Relaxed surfaces of La2O2Te (P-3m1)

Miller indices refer to the conventional cell with roughly a = 4.2 Å, c = 7.6 Å. A slab's termination, or an adsorbate's site, needn't be the most stable one. Unless it was free, the lattice is the bulk crystal's, which may come from another functional.

A (01-11) slab (10 La, 10 O and 5 Te atoms), relaxed in r2SCAN+rVV10:
25
Lattice="4.1368 0 0 -2.0684 8.3572 0 0 0 30.4239" pbc="T T F"
O 2.068 4.684 8.172
Te 0 0.009 8.451
La 0 5.717 8.666
La 2.068 2.563 8.996
O 0 3.564 9.798
O 0 6.266 11.029
La 2.068 7.325 11.804
Te 2.068 1.52 12.007
La 0 4.116 12.113
O 2.068 5.193 12.884
O 2.068 7.793 14.276
La 2.068 0.482 15.118
Te 0 3.071 15.212
La 2.068 5.661 15.306
O 0 6.707 16.148
O 2.068 0.95 17.54
La 0 2.027 18.311
Te 2.068 4.623 18.417
La 0 7.175 18.62
O 2.068 8.234 19.395
O 0 2.579 20.626
La 2.068 3.58 21.428
La 0 0.426 21.758
Te 0 6.134 21.973
O 2.068 1.459 22.252
